Relaxed structures from a DFT study of interstitial H near the interface of amorphous HfO2 on amorphous InGaZnO4

They can include metastable forms and reference structures, such as a clean host or a free molecule. Learned potentials proposed many of the starting structures, and made any amorphous part.

A periodic cell (Ga20HHf40In20O160Zn20, charge +1), relaxed in r2SCAN:
261
Lattice="11 0 0 0 11 0 0 0 26.3517" pbc="T T T"
O 7.822 1.03 0.046
O 6.032 8.446 0.104
In 1.753 9.353 0.237
H 7.959 6.042 0.272
O 4.455 5.594 0.435
O 5.151 0.077 0.456
O 3.435 8.225 0.648
Ga 0.854 4.372 0.743
In 9.394 2.24 0.852
O 10.45 5.692 0.946
Zn 5.17 1.977 0.967
O 0.224 8.035 1.123
O 7.499 5.749 1.157
O 7.668 9.787 1.54
Zn 7.049 7.736 1.662
In 4.788 9.562 1.799
O 0.746 10.353 1.845
In 1.875 1.09 1.932
In 9.737 9.596 1.854
O 1.891 5.408 1.977
Zn 7.254 0.608 2.074
O 0.831 2.934 2.06
O 6.693 2.503 2.164
In 3.683 6.58 2.156
O 3.686 2.179 2.263
Ga 9.042 5.609 2.307
O 8.829 7.534 2.431
Ga 0.686 6.807 2.459
O 9.209 3.766 2.643
O 9.219 0.972 2.674
O 5.377 7.75 2.77
O 3.186 10.459 2.829
Zn 2.856 3.791 2.916
O 2.016 7.867 3.112
Zn 5.867 3.738 3.232
O 5.854 10.894 3.389
O 4.473 4.882 3.516
Ga 1.592 9.63 3.594
O 10.518 5.989 3.683
Zn 4.192 0.892 3.759
In 0.086 3.907 3.835
Zn 8.279 2.471 3.881
O 10.384 9.344 3.936
O 1.228 0.66 4.113
O 7.691 5.963 4.45
In 10.203 0.394 4.62
O 1.967 4.017 4.642
In 9.149 7.653 4.57
In 5.791 7.172 4.743
Ga 6.828 10.388 4.85
O 6.772 3.216 5
O 3.676 6.843 4.951
O 7.279 8.653 4.979
O 10.135 2.679 5.198
O 8.179 0.654 5.252
O 3.725 1.749 5.404
O 2.084 9.464 5.443
In 3.596 4.853 5.602
Ga 7.282 4.802 5.833
In 2.016 0.632 6.121
Ga 3.007 8.034 6.135
Zn 5.376 2.121 6.16
O 5.956 0.08 6.335
O 5.662 5.591 6.287
O 9.903 7.553 6.513
O 10.969 10.757 6.518
O 4.769 8.454 6.734
Zn 0.4 8.815 6.815
Ga 10.612 3.079 6.958
Ga 7.743 0.966 7.102
O 8.339 4.879 7.345
O 0.062 4.793 7.427
O 1.82 7.44 7.392
Ga 4.879 10.121 7.5
O 0.99 1.954 7.605
O 3.267 4.51 7.609
Ga 9.738 6.113 7.603
O 6.476 2.251 7.701
Zn 5.578 6.936 7.73
O 3.147 10.727 7.722
O 9.187 2.169 7.773
Zn 1.722 5.631 8.132
O 8.467 10.586 8.077
In 10.4 0.405 8.465
O 7.224 7.246 8.684
O 0.594 9.544 8.847
In 7.794 3.48 8.926
O 5.765 10.415 9.054
Zn 2.014 2.292 9.171
Ga 4.193 4.534 9.291
O 4.521 6.439 9.263
O 10.265 6.685 9.334
In 7.569 9.175 9.264
Ga 2.375 10.002 9.273
Zn 5.497 1.389 9.459
O 3.933 2.67 9.546
O 6.099 4.47 10.014
O 3.651 8.906 9.993
O 2.398 5.406 10.118
Ga 10.898 8.345 10.091
O 2.139 0.477 10.288
O 7.176 1.962 10.274
O 10.089 0.943 10.425
Ga 3.16 7.147 10.55
O 9.04 3.975 10.561
In 6.334 6.587 10.564
O 9.271 9.04 10.612
Ga 9.635 5.699 10.783
O 1.34 2.766 10.95
O 1.401 7.913 11.076
O 6.487 8.761 11.087
Ga 4.925 9.837 11.107
O 5.056 0.666 11.315
In 8.302 0.643 11.363
Zn 0.645 0.607 11.576
In 3.383 1.835 11.578
O 8.184 6.431 11.623
Zn 6.744 3.325 11.708
Ga 1.706 4.415 11.652
O 10.999 5.216 11.911
O 4.545 6.743 11.882
O 3.505 3.918 12.124
In 9.86 3.224 12.431
In 8.579 8.441 12.562
O 0.267 9.94 12.561
O 4.224 9.404 12.778
O 7.925 2.164 12.882
Ga 4.463 5.224 12.89
Ga 1.055 8.322 12.968
O 8.056 10.496 13.026
O 6.189 4.526 13.143
O 10.77 1.553 13.197
O 2.631 0.999 13.32
O 2.011 6.683 13.442
O 10.388 7.478 13.361
Zn 5.513 8.241 13.482
O 1.185 3.912 13.586
Zn 7.765 5.782 13.712
O 7.211 7.611 13.844
O 9.387 4.59 13.981
Zn 10.268 10.712 13.956
Hf 0.219 5.716 14.126
Zn 3.28 10.312 14.15
Hf 1.424 2.116 14.46
Hf 7.418 0.965 14.62
O 4.255 5.508 14.716
O 1.846 8.85 14.733
O 5.651 2.252 15.054
Hf 2.986 7.126 15.262
O 4.705 8.209 15.314
Hf 5.673 4.23 15.39
O 8.965 10.877 15.389
O 0.664 0.31 15.516
O 8.426 2.353 15.717
O 7.342 5.202 15.681
O 6.086 10.828 15.716
O 2.876 2.611 15.834
O 1.643 5.648 15.826
O 0.087 2.792 15.923
O 10.192 6.012 15.907
O 3.347 10.724 16.053
Hf 9.188 4.261 16.193
Hf 4.516 1.259 16.508
Hf 9.998 1.155 16.571
Hf 1.304 9.73 16.704
Hf 5.834 9.038 16.762
O 7.514 8.052 16.916
O 2.398 7.849 17.131
O 10.8 8.259 17.125
O 5.374 4.274 17.323
Hf 0.594 6.409 17.436
Hf 1.76 3.349 17.465
O 10.881 4.337 17.645
O 10.466 10.601 17.829
O 5.085 7.402 17.899
O 5.843 1.465 18.025
O 8.307 4.613 17.965
Hf 6.747 6.105 18.123
Hf 9.036 8.757 18.126
O 9.327 1.993 18.296
O 3.46 2.272 18.251
O 2.243 10.259 18.343
O 2.111 5.136 18.546
O 5.096 9.918 18.514
O 1.016 1.975 18.644
O 7.953 10.404 18.561
Hf 3.541 8.495 18.992
Hf 5.206 3.213 19.128
O 8.118 7.176 19.177
Hf 9.824 3.798 19.302
O 10.592 6.112 19.317
Hf 9.652 0.44 19.633
Hf 6.297 0.25 19.731
Hf 2.539 0.842 19.663
O 5.843 5.288 19.684
O 1.664 7.763 19.68
O 9.972 8.879 19.98
O 6.831 2.5 20.147
O 4.542 1.271 20.363
Hf 1.389 5.755 20.361
O 0.487 0.163 20.606
O 8.642 4.796 20.557
O 4.266 7.597 20.645
O 2.978 9.92 20.605
O 0.427 4.029 20.733
O 9.672 2.217 20.763
O 4.144 3.834 20.758
O 8.097 0.17 20.919
Hf 9.263 6.722 20.893
Hf 0.795 9.115 21.021
O 2.246 1.992 21.371
O 5.967 9.926 21.437
Hf 4.687 5.717 21.549
Hf 7.524 3.539 21.708
O 0.171 7.017 21.754
O 7.875 7.824 21.837
Hf 0.36 2.243 21.873
O 2.561 5.928 21.977
Hf 4.169 9.223 22.233
Hf 4.1 2.331 22.285
O 6.514 5.205 22.271
Hf 7.878 9.769 22.373
O 2.076 8.681 22.593
O 10.047 9.542 22.574
O 3.997 0.228 22.826
O 6.145 2.41 22.856
O 8.963 5.673 22.888
O 5.07 7.391 23.086
O 8.695 2.914 23.247
O 4.142 4.28 23.171
Hf 1.548 6.948 23.423
O 0.595 0.813 23.453
O 0.356 3.392 23.543
Hf 7.258 6.715 23.555
O 8.49 0.131 23.995
O 7.252 8.753 24.111
O 3.209 2.146 24.272
Hf 9.649 4.434 24.358
Hf 10.381 10.424 24.357
O 6.09 0.285 24.544
Hf 7.302 1.961 24.522
O 3.943 9.266 24.509
O 0.126 6.012 24.597
O 2.965 6.306 24.721
Hf 4.093 0.25 24.839
O 5.936 5.855 24.876
O 0.638 8.656 24.879
Hf 1.138 2.071 25.014
Hf 3.888 4.319 25.113
O 8.553 6.375 25.287
Hf 4.61 7.408 25.272
O 8.151 3.59 25.608
O 5.457 3.005 25.689
Hf 10.238 7.317 25.841
Hf 7.256 10.023 25.764
O 10.727 0.843 25.913
O 9.298 9.254 25.888
O 10.687 3.389 25.976
O 2.197 3.678 26.012
O 2.361 0.416 26.122
Zn 6.496 4.584 26.318

A periodic cell (Ga20HHf40In20O160Zn20, charge +1), relaxed in r2SCAN:
261
Lattice="11 0 0 0 11 0 0 0 26.3517" pbc="T T T"
O 7.927 1.15 0.075
O 6.037 8.432 0.102
Ga 0.897 4.81 0.163
In 1.673 9.286 0.223
O 4.369 5.742 0.438
O 5.19 0.092 0.453
H 9.414 4.886 0.465
O 3.408 8.291 0.657
O 9.942 5.588 0.883
Zn 5.185 2.027 0.961
In 9.706 2.124 0.987
O 0.105 7.834 1.14
O 7.586 9.825 1.522
Zn 6.957 7.606 1.627
O 1.664 5.435 1.746
O 7.093 5.506 1.736
In 4.803 9.609 1.832
O 0.705 10.223 1.83
In 1.849 0.992 1.917
In 9.639 9.592 1.941
Zn 7.254 0.655 2.041
O 0.632 2.671 1.989
O 3.601 2.175 2.135
In 3.6 6.631 2.181
O 6.511 2.425 2.389
O 8.707 7.562 2.472
Ga 8.758 5.596 2.647
Ga 0.623 6.788 2.576
O 9.233 0.81 2.677
O 9.106 3.692 2.728
Zn 2.775 3.822 2.662
Zn 6.012 4.217 2.741
O 5.312 7.792 2.802
O 3.169 10.465 2.851
O 1.984 7.837 3.123
O 4.365 4.888 3.353
O 5.81 10.899 3.394
Ga 1.58 9.623 3.629
Zn 4.208 1.025 3.695
In 0.032 3.785 3.708
O 10.44 5.938 3.685
Zn 8.013 2.468 3.869
O 10.372 9.323 3.98
O 1.208 0.577 4.118
O 1.928 4.103 4.401
O 7.776 5.958 4.465
In 10.171 0.43 4.644
In 9.115 7.718 4.634
In 5.726 7.253 4.771
Ga 6.781 10.422 4.849
O 3.624 6.799 4.956
O 7.247 8.688 5.032
O 6.694 3.283 5.071
O 8.125 0.709 5.235
O 10.218 2.623 5.217
O 3.684 1.817 5.38
In 3.594 4.754 5.454
O 2.051 9.411 5.473
Ga 7.276 4.822 5.855
In 2.01 0.628 6.111
Zn 5.364 2.184 6.126
O 5.678 5.677 6.233
Ga 2.977 7.978 6.16
O 5.912 0.115 6.332
O 9.909 7.557 6.547
O 10.948 10.76 6.526
O 4.746 8.461 6.703
Zn 0.402 8.824 6.827
Ga 10.626 3.069 6.955
Ga 7.708 0.996 7.099
O 0.072 4.779 7.438
O 8.331 4.902 7.373
O 3.314 4.507 7.509
O 1.814 7.434 7.453
Ga 4.857 10.128 7.483
O 0.994 1.942 7.62
Ga 9.755 6.101 7.617
O 6.439 2.253 7.728
Zn 5.563 6.948 7.721
O 3.126 10.728 7.718
O 9.175 2.182 7.771
Zn 1.757 5.591 8.082
O 8.435 10.604 8.064
In 10.374 0.407 8.462
O 7.197 7.265 8.688
In 7.788 3.478 8.927
O 0.578 9.548 8.856
O 5.738 10.401 9.047
Zn 2.005 2.264 9.188
Ga 4.198 4.521 9.234
O 4.502 6.427 9.236
In 7.553 9.189 9.263
Ga 2.363 9.995 9.27
O 10.241 6.676 9.353
Zn 5.491 1.386 9.451
O 3.918 2.674 9.54
O 6.092 4.474 9.999
O 3.634 8.891 9.987
O 2.395 5.372 10.088
Ga 10.886 8.334 10.087
O 2.147 0.463 10.302
O 7.167 1.961 10.285
O 10.083 0.939 10.428
Ga 3.143 7.124 10.521
O 9.002 3.969 10.601
In 6.321 6.587 10.553
O 9.262 9.042 10.61
Ga 9.62 5.69 10.8
O 1.33 2.747 10.968
O 1.389 7.888 11.073
O 6.477 8.763 11.094
Ga 4.906 9.829 11.098
O 5.049 0.657 11.307
In 8.294 0.644 11.368
Zn 0.64 0.601 11.574
In 3.388 1.833 11.583
Ga 1.702 4.407 11.638
O 8.168 6.432 11.632
Zn 6.772 3.344 11.705
O 10.997 5.207 11.915
O 4.532 6.729 11.861
O 3.487 3.91 12.148
In 9.867 3.219 12.452
In 8.57 8.438 12.557
O 0.279 9.935 12.567
O 4.213 9.393 12.775
O 7.928 2.162 12.896
Ga 4.463 5.219 12.883
Ga 1.053 8.31 12.963
O 8.07 10.495 13.034
O 6.192 4.528 13.148
O 10.771 1.542 13.211
O 2.646 1.002 13.334
O 2.008 6.678 13.449
O 10.383 7.47 13.362
Zn 5.512 8.243 13.474
O 1.167 3.906 13.597
Zn 7.766 5.787 13.722
O 7.208 7.617 13.857
O 9.384 4.59 13.998
Zn 10.264 10.7 13.955
Hf 0.219 5.712 14.134
Zn 3.274 10.304 14.148
Hf 1.428 2.111 14.463
Hf 7.426 0.967 14.625
O 4.26 5.507 14.713
O 1.845 8.841 14.744
O 5.66 2.255 15.058
Hf 2.99 7.12 15.264
O 4.709 8.204 15.316
Hf 5.679 4.233 15.39
O 8.969 10.874 15.398
O 0.671 0.307 15.524
O 8.435 2.354 15.726
O 7.349 5.203 15.705
O 6.088 10.824 15.713
O 2.88 2.608 15.842
O 1.651 5.643 15.837
O 0.097 2.791 15.94
O 10.201 6.008 15.924
O 3.349 10.716 16.056
Hf 9.195 4.259 16.212
Hf 4.522 1.254 16.5
Hf 10.007 1.152 16.573
Hf 1.318 9.728 16.706
Hf 5.842 9.031 16.755
O 7.528 8.056 16.927
O 2.41 7.841 17.142
O 10.813 8.256 17.139
O 5.377 4.278 17.327
Hf 0.61 6.406 17.448
Hf 1.768 3.346 17.473
O 10.896 4.339 17.661
O 10.481 10.601 17.84
O 5.098 7.395 17.903
O 5.847 1.459 18.015
O 8.324 4.619 17.996
Hf 6.759 6.104 18.13
Hf 9.051 8.754 18.136
O 9.35 2.008 18.297
O 3.472 2.269 18.253
O 2.26 10.248 18.352
O 5.108 9.909 18.514
O 2.13 5.134 18.559
O 7.977 10.407 18.568
O 1.038 1.97 18.663
Hf 3.555 8.483 18.995
Hf 5.211 3.21 19.122
O 8.13 7.176 19.19
Hf 9.842 3.818 19.325
O 10.612 6.106 19.343
Hf 9.665 0.457 19.627
Hf 6.312 0.244 19.721
Hf 2.568 0.835 19.659
O 5.872 5.275 19.697
O 1.676 7.761 19.698
O 9.997 8.853 19.996
O 6.849 2.493 20.116
O 4.566 1.267 20.36
Hf 1.417 5.753 20.378
O 0.5 0.167 20.615
O 8.694 4.808 20.636
O 4.279 7.583 20.646
O 2.984 9.911 20.622
O 0.465 4.021 20.737
O 9.694 2.225 20.76
O 4.173 3.828 20.773
O 8.109 0.197 20.916
Hf 9.284 6.757 20.907
Hf 0.818 9.121 21.035
O 2.287 1.975 21.371
O 5.988 9.93 21.423
Hf 4.711 5.711 21.57
Hf 7.511 3.51 21.686
Hf 0.402 2.218 21.847
O 0.187 7.016 21.788
O 7.896 7.864 21.854
O 2.572 5.942 22.002
Hf 4.202 9.222 22.234
Hf 4.136 2.319 22.299
O 6.569 5.217 22.281
Hf 7.898 9.819 22.387
O 2.093 8.673 22.626
O 10.062 9.577 22.577
O 4.05 0.219 22.825
O 6.166 2.428 22.861
O 9.059 5.796 22.975
O 5.112 7.394 23.073
O 8.711 2.903 23.218
O 4.184 4.288 23.185
O 0.622 0.84 23.461
O 0.43 3.403 23.502
Hf 7.224 6.787 23.542
Hf 1.537 6.966 23.45
O 8.507 0.162 24.014
O 7.216 8.835 24.107
Hf 9.72 4.373 24.23
O 3.268 2.104 24.282
Hf 10.379 10.475 24.36
O 3.974 9.268 24.487
O 6.116 0.384 24.587
Hf 7.295 2.071 24.614
O 2.957 6.361 24.695
Hf 4.113 0.24 24.853
O 5.849 5.839 24.862
O 0.225 5.924 24.93
O 0.546 8.618 24.867
Hf 1.236 2.087 25.018
Hf 4.093 4.371 25.142
O 8.345 6.547 25.318
Hf 4.574 7.449 25.318
O 8.242 3.77 25.532
O 5.599 3.059 25.71
Hf 7.241 10.086 25.785
O 10.812 0.86 25.913
O 10.752 3.438 25.933
O 2.294 3.762 25.911
Hf 10.035 7.389 25.863
O 9.289 9.345 25.931
O 2.368 0.358 26.097
Zn 6.946 5.043 26.235

A periodic cell (Ga20HHf40In20O160Zn20, charge +1), relaxed in r2SCAN:
261
Lattice="11 0 0 0 11 0 0 0 26.3517" pbc="T T T"
O 7.936 1.139 0.055
Zn 6.392 4.928 0.074
O 6.056 8.39 0.116
H 8.386 3.856 0.204
In 1.733 9.296 0.244
O 4.423 5.59 0.442
O 5.214 0.085 0.464
O 3.445 8.217 0.644
Ga 0.766 4.313 0.703
O 10.289 5.547 0.828
In 9.748 1.902 1.001
Zn 5.231 2.021 1.017
O 0.214 7.914 1.149
O 7.66 9.8 1.499
Zn 6.99 7.508 1.611
O 7.18 5.398 1.751
In 4.854 9.543 1.8
In 1.929 1.001 1.913
O 0.701 2.762 1.942
In 9.704 9.49 1.899
O 0.75 10.268 1.856
O 1.812 5.325 1.955
Zn 7.263 0.6 2.064
O 3.658 2.154 2.202
In 3.659 6.564 2.186
Ga 8.997 5.504 2.272
O 8.777 7.453 2.336
O 6.614 2.405 2.374
Ga 0.693 6.757 2.516
O 9.266 0.763 2.711
O 9.231 3.633 2.659
O 5.362 7.728 2.784
O 3.222 10.428 2.821
Zn 2.965 3.779 2.894
Zn 6.225 4.176 3.033
O 2.037 7.811 3.124
O 5.858 10.832 3.391
O 4.506 4.88 3.474
O 10.469 5.911 3.632
Ga 1.639 9.598 3.594
Zn 4.258 0.921 3.72
In 0.102 3.811 3.792
Zn 8.175 2.425 3.887
O 10.37 9.249 3.952
O 1.238 0.6 4.099
O 7.678 5.979 4.547
In 10.212 0.333 4.643
O 1.99 3.993 4.564
In 9.127 7.591 4.557
In 5.785 7.184 4.769
Ga 6.839 10.378 4.853
O 6.768 3.288 5.012
O 3.673 6.809 4.973
O 7.297 8.649 4.985
O 8.174 0.679 5.237
O 10.2 2.612 5.205
O 3.746 1.739 5.38
O 2.096 9.429 5.44
In 3.637 4.799 5.568
Ga 7.272 4.811 5.914
In 2.039 0.617 6.101
Zn 5.425 2.161 6.082
Ga 3.012 8.005 6.152
O 5.969 0.09 6.329
O 5.644 5.596 6.327
O 9.928 7.511 6.496
O 10.985 10.724 6.521
O 4.777 8.462 6.719
Zn 0.402 8.786 6.81
Ga 10.639 3.05 6.954
Ga 7.74 0.973 7.1
O 0.083 4.765 7.427
O 8.35 4.883 7.404
O 1.83 7.433 7.421
Ga 4.885 10.133 7.483
O 1.008 1.92 7.607
O 3.276 4.483 7.586
Ga 9.77 6.092 7.608
O 6.476 2.258 7.694
Zn 5.567 6.953 7.741
O 3.149 10.717 7.714
O 9.199 2.16 7.773
Zn 1.744 5.608 8.117
O 8.468 10.58 8.059
In 10.403 0.389 8.461
O 7.211 7.258 8.693
O 0.597 9.535 8.849
In 7.806 3.462 8.937
O 5.763 10.414 9.047
Zn 2.026 2.27 9.17
Ga 4.203 4.522 9.272
O 4.514 6.428 9.262
O 10.271 6.674 9.34
In 7.569 9.183 9.265
Ga 2.38 9.991 9.267
Zn 5.5 1.386 9.447
O 3.938 2.664 9.55
O 6.101 4.465 10.017
O 3.656 8.896 9.988
O 2.399 5.391 10.111
Ga 10.902 8.335 10.089
O 2.153 0.463 10.292
O 7.177 1.95 10.277
O 10.091 0.933 10.422
Ga 3.158 7.136 10.543
O 9.034 3.966 10.584
In 6.334 6.584 10.561
O 9.275 9.035 10.609
Ga 9.636 5.691 10.787
O 1.344 2.75 10.951
O 1.405 7.908 11.078
O 6.491 8.767 11.094
Ga 4.922 9.835 11.103
O 5.065 0.662 11.314
In 8.307 0.64 11.369
Zn 0.65 0.609 11.57
In 3.393 1.828 11.58
Ga 1.707 4.404 11.641
O 8.184 6.428 11.624
Zn 6.748 3.325 11.706
O 0.006 5.214 11.91
O 4.547 6.74 11.879
O 3.501 3.911 12.133
In 9.864 3.222 12.442
In 8.581 8.439 12.557
O 0.278 9.949 12.567
O 4.218 9.402 12.774
O 7.924 2.163 12.889
Ga 4.462 5.221 12.886
Ga 1.06 8.33 12.965
O 8.089 10.498 13.04
O 6.188 4.524 13.143
O 10.775 1.553 13.204
O 2.645 1.004 13.331
O 2.016 6.692 13.446
O 10.393 7.48 13.351
Zn 5.511 8.237 13.468
O 1.184 3.912 13.588
Zn 7.762 5.785 13.699
O 7.21 7.615 13.84
O 9.39 4.597 13.979
Zn 10.258 10.715 13.953
Hf 0.227 5.722 14.118
Zn 3.288 10.314 14.154
Hf 1.431 2.118 14.461
Hf 7.428 0.978 14.63
O 4.257 5.515 14.713
O 1.848 8.858 14.739
O 5.66 2.263 15.065
Hf 2.989 7.132 15.262
O 4.705 8.219 15.306
Hf 5.675 4.241 15.39
O 8.972 10.89 15.407
O 0.667 0.319 15.526
O 8.436 2.365 15.727
O 7.344 5.215 15.668
O 6.093 10.843 15.722
O 2.883 2.618 15.84
O 1.648 5.652 15.828
O 0.1 2.8 15.93
O 10.198 6.029 15.898
O 3.361 10.729 16.059
Hf 9.189 4.28 16.182
Hf 4.523 1.272 16.516
Hf 10.008 1.169 16.582
Hf 1.305 9.738 16.702
Hf 5.825 9.054 16.755
O 7.51 8.081 16.914
O 2.396 7.857 17.132
O 10.798 8.275 17.123
O 5.386 4.292 17.327
Hf 0.593 6.422 17.429
Hf 1.761 3.364 17.463
O 10.878 4.351 17.642
O 10.46 10.617 17.847
O 8.303 4.636 17.948
O 5.078 7.419 17.892
O 5.853 1.483 18.037
Hf 6.738 6.124 18.121
Hf 9.036 8.781 18.122
O 9.33 2.01 18.315
O 3.468 2.287 18.256
O 2.24 10.272 18.344
O 2.11 5.152 18.543
O 5.096 9.935 18.518
O 1.022 1.989 18.649
O 7.956 10.428 18.579
Hf 3.536 8.51 18.986
Hf 5.218 3.233 19.137
O 8.109 7.201 19.173
Hf 9.808 3.821 19.296
O 10.588 6.123 19.311
Hf 9.636 0.462 19.646
Hf 6.296 0.264 19.738
Hf 2.545 0.858 19.658
O 5.824 5.32 19.68
O 1.66 7.776 19.682
O 9.973 8.882 19.975
O 6.83 2.524 20.177
O 4.546 1.279 20.369
Hf 1.39 5.769 20.357
O 8.6 4.812 20.517
O 0.471 0.189 20.611
O 4.262 7.614 20.633
O 2.972 9.939 20.608
O 0.423 4.038 20.712
O 9.627 2.259 20.81
O 4.144 3.842 20.76
O 8.094 0.184 20.942
Hf 9.262 6.727 20.869
Hf 0.785 9.13 21.02
O 2.257 1.995 21.374
O 5.971 9.932 21.443
Hf 4.689 5.732 21.542
Hf 7.568 3.534 21.747
O 0.17 7.018 21.753
Hf 0.368 2.256 21.85
O 7.904 7.834 21.857
O 2.564 5.941 21.968
Hf 4.17 9.238 22.222
Hf 4.116 2.337 22.282
O 6.515 5.198 22.271
Hf 7.877 9.784 22.393
O 2.071 8.7 22.599
O 10.069 9.53 22.555
O 4.011 0.245 22.843
O 8.976 5.611 22.818
O 6.143 2.424 22.87
O 5.051 7.398 23.056
O 4.135 4.284 23.174
O 0.57 0.822 23.437
O 8.636 2.936 23.396
Hf 1.548 6.962 23.418
O 0.373 3.408 23.512
Hf 7.26 6.722 23.535
O 8.505 0.067 24.033
O 7.19 8.764 24.111
O 3.228 2.154 24.301
Hf 9.706 4.497 24.326
Hf 10.394 10.378 24.345
O 3.971 9.282 24.497
O 6.12 0.331 24.57
Hf 7.213 2.031 24.625
O 0.14 6.006 24.598
O 2.962 6.311 24.715
O 5.89 5.89 24.845
Hf 4.114 0.255 24.862
O 0.63 8.612 24.889
Hf 1.157 2.044 24.979
Hf 3.874 4.316 25.108
O 8.539 6.424 25.168
Hf 4.59 7.444 25.248
O 8.062 3.851 25.648
O 5.51 3.058 25.72
Hf 7.288 10.021 25.77
O 10.861 0.707 25.931
O 10.598 3.258 25.916
Hf 10.18 7.28 25.855
O 9.309 9.231 25.894
O 2.131 3.707 25.959
O 2.41 0.37 26.122
